Relaxed point defects in Sc2S3 (Pnma)

Each is one defect in a periodic cell, named by the atoms that it adds and removes. Nearby atoms may have rearranged, and its site needn't be the most stable one. Unless it was free, the lattice is the bulk crystal's, which may come from another functional.

One S vacancy (S35Sc24, charge +2), loosely relaxed in r2SCAN:
59
Lattice="-10.0664 0 0 0 0 -10.0821 0 -10.8619 0" pbc="T T T"
Sc -8.176 -4.526 -10.045
S -3.826 -8.219 -9.498
S -3.838 -4.523 -9.519
S -3.826 -0.826 -9.497
S -0.554 -8.185 -8.834
S -0.507 -4.528 -8.838
S -0.556 -0.871 -8.831
S -7.81 -9.951 -8.268
Sc -5.307 -9.955 -8.315
S -7.84 -6.356 -8.196
Sc -5.159 -6.35 -8.209
S -7.839 -2.683 -8.198
Sc -5.16 -2.705 -8.207
Sc -9.985 -9.955 -7.084
Sc -0.159 -6.344 -6.962
Sc -0.163 -2.706 -6.963
S -2.813 -6.398 -6.91
S -2.811 -2.655 -6.906
S -5.419 -8.223 -6.366
S -5.501 -4.525 -6.361
S -5.414 -0.822 -6.368
S -8.874 -8.164 -5.655
S -8.891 -4.526 -5.654
S -8.873 -0.892 -5.655
Sc -6.98 -6.331 -5.059
Sc -3.121 -4.527 -5.081
Sc -6.977 -2.724 -5.063
Sc -6.95 -9.957 -4.991
S -1.457 -9.949 -4.983
Sc -3.174 -7.994 -4.856
Sc -3.168 -1.049 -4.854
S -1.173 -6.306 -4.515
S -1.175 -2.741 -4.514
S -4.628 -9.957 -3.732
S -4.647 -6.297 -3.735
S -4.645 -2.756 -3.739
Sc -9.968 -8.139 -3.259
Sc -9.965 -0.914 -3.259
S -7.338 -8.122 -3.155
Sc -9.914 -4.525 -3.198
S -7.31 -4.525 -3.169
S -7.337 -0.93 -3.157
S -2.326 -8.145 -2.06
S -2.326 -0.916 -2.061
S -2.289 -4.53 -1.97
Sc -4.967 -8.145 -1.867
Sc -4.968 -0.902 -1.869
Sc -4.934 -4.522 -1.849
S -9.67 -9.955 -1.432
S -9.641 -6.352 -1.342
S -9.642 -2.694 -1.342
S -6.308 -9.96 -0.631
S -6.237 -6.344 -0.554
S -6.236 -2.711 -0.555
Sc -1.943 -9.956 -0.225
Sc -1.942 -6.324 -0.121
Sc -1.943 -2.727 -0.121
Sc -8.196 -8.123 -0.049
Sc -8.197 -0.928 -0.046

One Sc vacancy (S36Sc23, charge -3), relaxed in r2SCAN:
59
Lattice="-10.0664 0 0 0 0 -10.0821 0 -10.8619 0" pbc="T T T"
Sc -1.87 -9.955 -9.967
Sc -8.158 -8.164 -10.012
Sc -8.155 -0.882 -10.011
S -3.855 -8.134 -9.512
S -3.839 -4.522 -9.526
S -3.855 -0.915 -9.515
S -0.465 -8.107 -8.821
S -0.443 -4.527 -8.791
S -0.463 -0.946 -8.823
Sc -5.184 -9.96 -8.194
S -7.806 -6.314 -8.188
Sc -5.17 -6.335 -8.192
S -7.805 -2.725 -8.19
Sc -5.17 -2.718 -8.191
S -7.731 -9.947 -8.142
S -2.876 -9.957 -6.969
Sc -0.124 -6.427 -6.925
S -2.787 -6.328 -6.947
S -2.787 -2.724 -6.946
Sc -0.126 -2.622 -6.931
S -5.506 -8.113 -6.32
S -5.502 -4.525 -6.321
S -5.507 -0.936 -6.318
S -8.854 -8.1 -5.589
S -8.9 -4.526 -5.618
S -8.851 -0.957 -5.588
Sc -7.049 -9.96 -5.12
Sc -3.081 -8.205 -5.126
Sc -3.103 -4.526 -5.057
Sc -3.081 -0.847 -5.126
Sc -7.009 -6.367 -5.002
Sc -7.01 -2.69 -5.002
S -1.199 -6.342 -4.481
S -1.199 -2.707 -4.485
S -1.195 -9.956 -4.427
S -4.585 -9.959 -3.779
S -4.569 -6.343 -3.75
S -4.569 -2.714 -3.749
Sc -9.938 -8.173 -3.208
Sc -9.93 -4.527 -3.183
Sc -9.941 -0.882 -3.205
S -7.269 -8.177 -3.131
S -7.294 -4.529 -3.121
S -7.27 -0.877 -3.13
Sc -4.876 -8.157 -1.888
S -2.243 -8.16 -1.866
Sc -4.88 -4.528 -1.889
S -2.251 -4.528 -1.919
Sc -4.877 -0.893 -1.89
S -2.244 -0.904 -1.871
S -9.594 -9.954 -1.268
S -9.587 -6.328 -1.327
S -9.586 -2.72 -1.329
S -6.192 -9.96 -0.582
S -6.209 -6.346 -0.561
S -6.208 -2.718 -0.562
Sc -1.882 -6.358 -0.017
Sc -8.138 -4.526 -0.01
Sc -1.879 -2.691 -0.016

One interstitial S atom (S37Sc24, charge -2), loosely relaxed in r2SCAN:
61
Lattice="-10.0664 0 0 0 0 -10.0821 0 -10.8619 0" pbc="T T T"
Sc -8.125 -4.498 -9.974
Sc -8.129 -0.936 -9.968
Sc -8.461 -8.152 -9.886
S -3.556 -8.141 -9.517
S -3.763 -4.483 -9.545
S -3.761 -0.941 -9.547
S -6.16 -8.153 -9.315
S -0.501 -4.508 -8.822
S -0.499 -0.933 -8.817
S -0.582 -8.149 -8.703
Sc -5.072 -9.982 -8.201
Sc -5.083 -6.313 -8.2
Sc -5.12 -2.716 -8.224
S -7.955 -10.077 -8.112
S -7.943 -6.205 -8.116
S -7.783 -2.713 -8.101
S -2.788 -9.96 -6.857
Sc -0.162 -9.978 -6.912
S -2.788 -6.33 -6.862
Sc -0.159 -6.311 -6.916
S -2.788 -2.712 -6.898
Sc -0.179 -2.718 -6.942
S -5.473 -4.526 -6.357
S -5.475 -0.901 -6.357
S -5.453 -8.145 -6.243
S -8.872 -8.149 -5.603
S -8.921 -4.513 -5.609
S -8.923 -0.925 -5.618
Sc -7.003 -2.717 -5.161
Sc -6.944 -9.957 -5.04
Sc -6.941 -6.339 -5.035
Sc -3.093 -4.538 -5.018
Sc -3.092 -0.892 -5.009
Sc -3.107 -8.145 -4.909
S -1.148 -9.962 -4.466
S -1.146 -6.327 -4.469
S -1.167 -2.715 -4.489
S -4.586 -2.716 -3.843
S -4.595 -9.957 -3.707
S -4.591 -6.335 -3.707
S -7.263 -4.469 -3.254
S -7.267 -0.966 -3.257
Sc -9.902 -8.148 -3.17
Sc -9.881 -4.512 -3.18
Sc -9.883 -0.923 -3.183
S -7.3 -8.15 -3.11
S -2.272 -8.152 -2.018
S -2.217 -4.505 -1.989
S -2.226 -0.933 -1.996
Sc -4.836 -4.449 -1.943
Sc -4.844 -0.981 -1.948
Sc -5.101 -8.146 -1.602
S -9.585 -9.974 -1.311
S -9.58 -6.319 -1.31
S -9.565 -2.711 -1.3
S -6.221 -10.339 -0.681
S -6.213 -5.961 -0.691
S -6.215 -2.72 -0.546
Sc -1.885 -9.965 -0.155
Sc -1.883 -6.325 -0.155
Sc -1.902 -2.714 -0.082

One interstitial Sc atom (S36Sc25, charge +3), loosely relaxed in r2SCAN:
61
Lattice="-10.0664 0 0 0 0 -10.0821 0 -10.8619 0" pbc="T T T"
Sc -8.123 -8.144 -10.077
Sc -8.179 -4.494 -10.044
Sc -8.176 -0.938 -10.042
S -3.992 -8.134 -9.69
S -3.825 -4.543 -9.531
S -3.823 -0.869 -9.53
S -0.592 -8.147 -8.769
S -0.493 -4.532 -8.833
S -0.489 -0.904 -8.828
Sc -5.34 -10.067 -8.252
Sc -5.336 -6.223 -8.253
S -7.858 -9.935 -8.178
S -7.855 -6.345 -8.176
S -7.807 -2.712 -8.163
Sc -5.134 -2.712 -8.192
Sc -2.807 -8.147 -7.721
Sc -0.155 -2.718 -6.958
Sc -0.041 -10.025 -6.873
Sc -0.039 -6.266 -6.877
S -2.792 -2.712 -6.851
S -2.727 -6.085 -6.759
S -2.727 -10.203 -6.749
S -5.302 -8.144 -6.441
S -5.474 -4.519 -6.335
S -5.476 -0.901 -6.332
S -8.813 -8.147 -5.656
S -8.846 -4.501 -5.628
S -8.845 -0.936 -5.63
Sc -6.957 -2.717 -5.067
Sc -6.925 -9.979 -5.046
Sc -6.92 -6.311 -5.047
Sc -3.058 -4.43 -4.855
Sc -3.061 -1.003 -4.851
Sc -2.994 -8.147 -4.613
S -1.098 -2.711 -4.483
S -1.09 -9.955 -4.443
S -1.091 -6.333 -4.446
S -4.59 -9.971 -3.731
S -4.588 -6.317 -3.736
S -4.629 -2.717 -3.721
Sc -9.843 -8.147 -3.19
S -7.278 -8.141 -3.19
Sc -9.849 -4.52 -3.176
S -7.27 -4.527 -3.164
Sc -9.848 -0.908 -3.177
S -7.269 -0.902 -3.166
S -2.286 -8.153 -2.008
Sc -5.046 -8.138 -1.971
S -2.279 -4.473 -2.028
S -2.279 -0.964 -2.027
Sc -4.947 -4.507 -1.852
Sc -4.947 -0.915 -1.851
S -9.567 -9.939 -1.305
S -9.571 -6.35 -1.306
S -9.604 -2.711 -1.302
S -6.288 -9.967 -0.59
S -6.29 -6.32 -0.589
S -6.237 -2.715 -0.546
Sc -1.859 -10.068 -0.285
Sc -1.868 -6.224 -0.285
Sc -1.922 -2.713 -0.07

S in place of one Sc atom (S37Sc23, charge +1), loosely relaxed in r2SCAN:
60
Lattice="-10.0664 0 0 0 0 -10.0821 0 -10.8619 0" pbc="T T T"
Sc -8.166 -4.535 -10.053
Sc -1.914 -9.964 -10.045
Sc -8.177 -8.177 -9.98
Sc -8.175 -0.888 -9.976
S -3.881 -4.531 -9.588
S -3.826 -8.149 -9.489
S -3.823 -0.918 -9.488
S -0.457 -8.152 -8.782
S -0.455 -4.535 -8.844
S -0.456 -0.914 -8.78
S -7.843 -9.956 -8.16
S -7.803 -6.321 -8.166
Sc -5.164 -6.345 -8.239
S -7.803 -2.737 -8.162
Sc -5.166 -2.731 -8.245
Sc -5.207 -9.969 -8.139
S -2.765 -9.964 -7.009
S -2.768 -6.287 -7.025
S -2.77 -2.784 -7.02
Sc -0.159 -6.337 -6.915
Sc -0.16 -2.729 -6.914
Sc -0.061 -9.962 -6.85
S -5.497 -8.105 -6.389
S -5.491 -4.534 -6.37
S -5.497 -0.961 -6.391
S -8.942 -8.081 -5.555
S -8.919 -4.535 -5.632
S -8.945 -0.987 -5.562
Sc -3.163 -0.995 -5.25
Sc -3.163 -8.069 -5.247
Sc -6.983 -6.338 -5.185
Sc -6.984 -2.73 -5.195
Sc -3.135 -4.531 -5.057
S -1.319 -9.959 -4.477
S -1.263 -6.315 -4.488
S -1.262 -2.743 -4.487
S -6.661 -9.968 -4.24
S -4.602 -6.364 -3.779
S -4.603 -2.705 -3.78
S -4.568 -9.971 -3.718
Sc -0.014 -8.16 -3.191
Sc -9.945 -4.533 -3.187
S -7.295 -4.533 -3.23
Sc -0.015 -0.903 -3.193
S -7.16 -8.261 -3.113
S -7.165 -0.807 -3.119
S -2.274 -8.18 -1.888
Sc -4.916 -4.533 -1.947
S -2.255 -4.533 -1.921
S -2.272 -0.894 -1.888
Sc -4.828 -8.105 -1.766
Sc -4.829 -0.964 -1.762
S -9.579 -6.375 -1.351
S -9.572 -2.682 -1.352
S -9.595 -9.96 -1.335
S -6.262 -6.36 -0.626
S -6.261 -2.716 -0.622
S -6.192 -9.971 -0.525
Sc -1.926 -6.333 -0.028
Sc -1.923 -2.729 -0.026

S in place of one Sc atom (S37Sc23, charge -1), loosely relaxed in r2SCAN:
60
Lattice="-10.0664 0 0 0 0 -10.0821 0 -10.8619 0" pbc="T T T"
Sc -1.914 -9.957 -10.013
S -3.857 -4.527 -9.565
S -3.809 -8.145 -9.523
S -3.808 -0.903 -9.521
S -0.424 -8.134 -8.782
S -0.441 -4.528 -8.837
S -0.424 -0.92 -8.782
S -7.829 -9.95 -8.233
Sc -5.157 -6.357 -8.242
S -7.781 -6.31 -8.224
S -7.785 -2.735 -8.22
Sc -5.155 -2.704 -8.244
Sc -5.204 -9.956 -8.107
S -2.743 -9.958 -7.01
S -2.761 -6.305 -6.994
S -2.763 -2.75 -6.989
Sc -0.018 -9.956 -6.902
Sc -0.164 -6.314 -6.93
Sc -0.164 -2.735 -6.929
S -5.493 -8.091 -6.392
S -5.483 -4.529 -6.364
S -5.49 -0.959 -6.396
S -8.89 -8.015 -5.635
S -8.893 -4.529 -5.639
S -8.889 -1.038 -5.637
Sc -3.16 -8.146 -5.16
Sc -6.953 -6.338 -5.166
Sc -6.955 -2.718 -5.18
Sc -3.159 -0.901 -5.153
Sc -3.098 -4.524 -5.062
S -1.199 -9.955 -4.526
S -1.226 -6.336 -4.481
S -1.225 -2.711 -4.481
S -7.726 -9.955 -4.012
S -4.593 -6.366 -3.789
S -4.593 -2.69 -3.786
S -4.462 -9.959 -3.697
Sc -9.942 -8.215 -3.201
Sc -9.946 -4.528 -3.191
S -7.281 -4.523 -3.219
Sc -9.934 -0.838 -3.201
S -7.289 -8.217 -2.906
S -7.294 -0.834 -2.911
Sc -4.743 -8.184 -1.882
S -2.179 -8.152 -1.872
Sc -4.891 -4.528 -1.929
S -2.266 -4.53 -1.932
Sc -4.743 -0.867 -1.881
S -2.179 -0.909 -1.871
S -9.605 -6.326 -1.328
S -9.6 -2.724 -1.324
S -9.644 -9.956 -1.242
S -6.194 -6.365 -0.651
S -6.194 -2.695 -0.646
S -6.13 -9.962 -0.501
Sc -8.114 -8.166 -0.027
Sc -1.912 -6.335 -0.022
Sc -8.126 -4.528 -0.014
Sc -1.912 -2.717 -0.024
Sc -8.112 -0.886 -0.024

Sc in place of one S atom (S35Sc25, charge +3), relaxed in r2SCAN:
60
Lattice="-10.0664 0 0 0 0 -10.0821 0 -10.8619 0" pbc="T T T"
Sc -1.969 -9.955 -10.055
Sc -8.135 -4.52 -10.057
Sc -8.175 -7.974 -9.696
Sc -8.174 -1.062 -9.698
S -3.826 -8.154 -9.531
S -3.833 -4.526 -9.542
S -3.824 -0.896 -9.526
S -0.478 -8.178 -8.803
S -0.452 -4.525 -8.809
S -0.482 -0.871 -8.802
Sc -5.113 -6.325 -8.236
Sc -5.114 -2.736 -8.242
Sc -5.045 -9.958 -8.117
S -7.765 -9.948 -8.041
S -7.778 -6.227 -8.029
S -7.78 -2.82 -8.042
S -2.784 -6.347 -6.963
S -2.789 -2.705 -6.959
S -2.756 -9.955 -6.937
Sc -0.174 -9.959 -6.883
Sc -0.203 -6.324 -6.918
Sc -0.208 -2.727 -6.92
S -5.479 -8.121 -6.353
S -5.454 -4.524 -6.357
S -5.479 -0.93 -6.355
S -8.956 -8.118 -5.628
S -8.962 -4.52 -5.576
S -8.953 -0.935 -5.632
Sc -7.008 -9.959 -5.342
Sc -7.001 -6.249 -5.184
Sc -6.998 -2.803 -5.179
Sc -3.141 -8.135 -5.07
Sc -3.144 -4.522 -5.063
Sc -3.145 -0.911 -5.071
S -1.258 -6.281 -4.476
S -1.249 -2.771 -4.478
S -1.22 -9.953 -4.438
S -4.6 -6.342 -3.752
S -4.596 -2.715 -3.751
S -4.626 -9.958 -3.745
S -7.282 -8.036 -3.313
S -7.281 -1.015 -3.313
Sc -0.039 -8.028 -3.237
S -7.285 -4.529 -3.192
Sc -0.045 -1.013 -3.238
Sc -9.924 -4.525 -3.113
Sc -7.749 -9.957 -2.156
S -2.21 -8.186 -1.89
Sc -4.797 -8.102 -1.89
Sc -4.924 -4.526 -1.882
S -2.245 -4.529 -1.909
Sc -4.798 -0.95 -1.888
S -2.215 -0.871 -1.892
S -9.562 -6.385 -1.262
S -9.56 -2.667 -1.265
S -6.237 -6.371 -0.557
S -6.236 -2.686 -0.563
S -6.187 -9.96 -0.43
Sc -1.897 -2.731 -0.05
Sc -1.9 -6.322 -0.048

Sc in place of one S atom (S35Sc25, charge +5), loosely relaxed in r2SCAN:
60
Lattice="-10.0664 0 0 0 0 -10.0821 0 -10.8619 0" pbc="T T T"
S -6.854 -9.887 -9.568
S -3.792 -8.23 -9.573
S -3.866 -0.877 -9.597
S -3.82 -4.528 -9.535
S -0.436 -4.588 -8.84
S -0.411 -0.886 -8.799
S -0.166 -8.358 -8.718
S -7.785 -6.293 -8.348
Sc -5.053 -6.338 -8.265
S -7.828 -2.726 -8.285
Sc -5.181 -2.726 -8.218
Sc -4.816 -10.06 -8.068
Sc -7.774 -8.525 -7.68
S -2.784 -6.44 -6.998
Sc -0.204 -6.332 -6.961
Sc -0.08 -2.762 -6.985
S -2.771 -2.706 -7.025
S -2.751 -9.932 -6.856
Sc -0.354 -10.113 -6.795
S -5.65 -8.231 -6.384
S -5.512 -4.572 -6.359
S -5.539 -0.907 -6.323
S -8.831 -4.599 -5.673
S -8.778 -0.867 -5.688
S -8.92 -8.255 -5.581
Sc -3.102 -4.534 -5.181
Sc -3.119 -0.988 -5.072
Sc -3.057 -8.142 -4.973
Sc -6.937 -2.767 -4.982
Sc -6.913 -6.276 -4.883
Sc -6.876 -10.088 -4.721
S -1.167 -2.73 -4.574
S -1.195 -6.355 -4.542
S -1.255 -10.019 -4.409
S -4.548 -6.35 -3.797
S -4.562 -2.766 -3.803
S -4.558 -9.978 -3.637
Sc -9.971 -4.528 -3.281
Sc -10.063 -8.182 -3.195
Sc -9.944 -0.951 -3.232
S -7.314 -4.517 -3.083
S -7.286 -8.188 -3.014
S -7.289 -0.934 -2.946
S -2.254 -8.133 -1.976
Sc -4.805 -1.054 -1.956
S -2.227 -0.986 -1.955
Sc -4.795 -8.055 -1.927
Sc -4.84 -4.528 -1.904
S -2.265 -4.533 -1.945
S -9.621 -9.982 -1.395
S -9.707 -6.275 -1.388
S -9.671 -2.776 -1.364
Sc -8.139 -7.968 -0.593
S -6.132 -6.328 -0.617
S -6.167 -2.734 -0.579
Sc -1.867 -10.009 -0.155
Sc -8.109 -4.478 -0.157
Sc -8.236 -1.102 -0.162
Sc -1.943 -6.294 -0.089
Sc -1.924 -2.741 -0.013

Sc in place of one S atom (S35Sc25, charge +4, atomic moments summing to 0.5 μB), loosely relaxed in r2SCAN:
60
Lattice="-10.0664 0 0 0 0 -10.0821 0 -10.8619 0" pbc="T T T"
Sc -2.027 -9.957 -9.999
Sc -8.136 -7.946 -9.655
Sc -8.131 -1.097 -9.657
S -3.839 -8.16 -9.532
S -3.82 -4.525 -9.542
S -3.839 -0.891 -9.53
S -0.46 -8.193 -8.823
S -0.444 -4.525 -8.822
S -0.46 -0.856 -8.825
Sc -5.096 -6.321 -8.235
Sc -5.097 -2.738 -8.236
Sc -5.055 -9.958 -8.108
S -7.764 -9.951 -8.03
S -7.773 -6.2 -8.022
S -7.775 -2.842 -8.029
S -2.78 -6.367 -6.967
S -2.784 -2.686 -6.965
S -2.759 -9.958 -6.937
Sc -0.178 -9.956 -6.883
Sc -0.207 -6.311 -6.924
Sc -0.21 -2.738 -6.928
S -5.485 -8.121 -6.353
S -5.442 -4.524 -6.359
S -5.486 -0.93 -6.352
S -8.955 -8.104 -5.642
S -8.963 -4.522 -5.568
S -8.953 -0.946 -5.647
Sc -7.017 -9.957 -5.349
Sc -6.99 -6.242 -5.183
Sc -6.991 -2.81 -5.18
Sc -3.163 -8.143 -5.07
Sc -3.143 -4.523 -5.079
Sc -3.165 -0.904 -5.067
S -1.263 -6.277 -4.474
S -1.259 -2.771 -4.478
S -1.212 -9.953 -4.437
S -4.662 -9.959 -3.719
S -4.594 -6.339 -3.749
S -4.594 -2.718 -3.748
S -7.305 -8.029 -3.31
Sc -0.045 -8.01 -3.28
S -7.31 -1.023 -3.309
Sc -0.046 -1.036 -3.282
S -7.287 -4.53 -3.183
Sc -9.919 -4.526 -3.104
Sc -7.757 -9.954 -2.17
S -2.189 -8.217 -1.876
Sc -4.79 -8.083 -1.892
Sc -4.917 -4.527 -1.879
S -2.238 -4.527 -1.909
Sc -4.791 -0.965 -1.89
S -2.193 -0.841 -1.88
S -9.557 -6.412 -1.272
S -9.557 -2.636 -1.275
S -6.239 -6.369 -0.551
S -6.238 -2.691 -0.554
S -6.223 -9.961 -0.436
Sc -1.893 -6.324 -0.051
Sc -1.892 -2.728 -0.053
Sc -8.132 -4.523 -0.001
